Relaxed structures: Fm-3m SrS(100) on F-43m NbRuSb(100)

2 cells of SrS(100) on 2 of NbRuSb(100), with [010] along [001]; the film is strained by +2.1% and +2.1% in the plane and −0.5% along its normal. The learned potential PET-MAD placed the film on the substrate, for up to three pairs of terminations. DFT then relaxed up to 6 Å on each side of the interface, with the rest of the substrate held and the rest of the film rigid, and the same atoms of each slab alone.

The interface (16 Nb, 16 Ru, 12 S, 16 Sb and 12 Sr atoms), relaxed in r2SCAN+rVV10:
72
Lattice="4.3486 4.3486 0 -4.3486 4.3486 0 0 0 53.76" pbc="T T F"
Ru 2.177 4.357 6.545
Sb -4.099 4.355 7.574
Sb -0.246 4.354 7.572
Nb 2.177 2.331 7.861
Nb 2.175 6.369 7.862
Ru 0.002 2.178 9.284
Ru 0.001 6.526 9.285
Sb 2.177 2.184 10.836
Nb -4.333 4.349 10.785
Nb -0.014 4.35 10.786
Sb 2.178 6.516 10.836
Ru -2.174 4.349 12.336
Ru 2.174 4.349 12.336
Sb 0 0 13.874
Nb -2.174 2.174 13.874
Nb 2.174 2.174 13.874
Sb 0 4.349 13.874
Ru 0 2.174 15.411
Ru 0 6.523 15.411
Nb 0 0 16.949
Sb -2.174 2.174 16.949
Sb 2.174 2.174 16.949
Nb 0 4.349 16.949
Ru -2.174 4.349 18.486
Ru 2.174 4.349 18.486
Sb 0 0 20.024
Nb -2.174 2.174 20.024
Nb 2.174 2.174 20.024
Sb 0 4.349 20.024
Ru 0 2.174 21.561
Ru 0 6.523 21.561
Nb 0 0 23.099
Sb -2.174 2.174 23.099
Sb 2.174 2.174 23.099
Nb 0 4.349 23.099
Ru -2.174 4.349 24.636
Ru 2.174 4.349 24.636
Nb 2.174 2.18 26.17
Sb 0.001 4.348 26.172
Sb 4.348 4.348 26.172
Nb 2.174 6.516 26.17
Ru 0 2.174 27.69
Ru 0 6.52 27.69
Sb 2.175 2.303 29.204
Sb 2.174 6.389 29.203
Nb -4.329 4.346 29.289
Nb -0.023 4.346 29.288
Ru -2.179 4.346 30.484
S -0.117 4.345 32.148
S -4.23 4.345 32.151
Sr 2.175 2.365 32.383
Sr 2.175 6.325 32.383
S 2.175 2.192 35.306
Sr -4.311 4.344 35.252
Sr -0.036 4.344 35.252
S 2.175 6.496 35.306
S 0.001 4.344 38.262
Sr -2.174 6.518 38.262
Sr 2.175 6.518 38.262
S 0.001 8.693 38.262
Sr 0.001 4.344 41.26
S -2.174 6.518 41.26
S 2.175 6.518 41.26
Sr 0.001 8.693 41.26
S -4.346 4.347 44.249
S 0.002 4.347 44.249
Sr -2.167 2.174 44.262
Sr -2.167 6.523 44.262
S -2.171 2.172 47.228
Sr -4.345 4.346 47.18
Sr 0.004 4.346 47.18
S -2.171 6.521 47.228

The strained slab of Fm-3m SrS(100) alone (12 S and 12 Sr atoms), relaxed in r2SCAN+rVV10:
24
Lattice="4.3486 4.3486 0 -4.3486 4.3486 0 0 0 28" pbc="T T F"
S -4.342 4.342 6.528
S 0.007 4.34 6.534
Sr -2.167 6.516 6.581
Sr 2.183 6.511 6.581
Sr -4.34 4.342 9.5
Sr 0.005 4.342 9.5
S -2.172 6.517 9.517
S 2.177 6.517 9.518
S 0.003 4.34 12.506
Sr -2.171 6.515 12.506
Sr 2.177 6.515 12.506
S 0.003 8.689 12.506
Sr 0.003 4.34 15.503
S -2.171 6.515 15.503
S 2.177 6.515 15.503
Sr 0.003 8.689 15.503
Sr -2.165 2.171 18.506
S -4.344 4.344 18.492
S 0.005 4.344 18.492
Sr -2.165 6.519 18.506
Sr -4.343 4.342 21.424
Sr 0.006 4.342 21.424
S -2.169 2.169 21.472
S -2.169 6.517 21.472
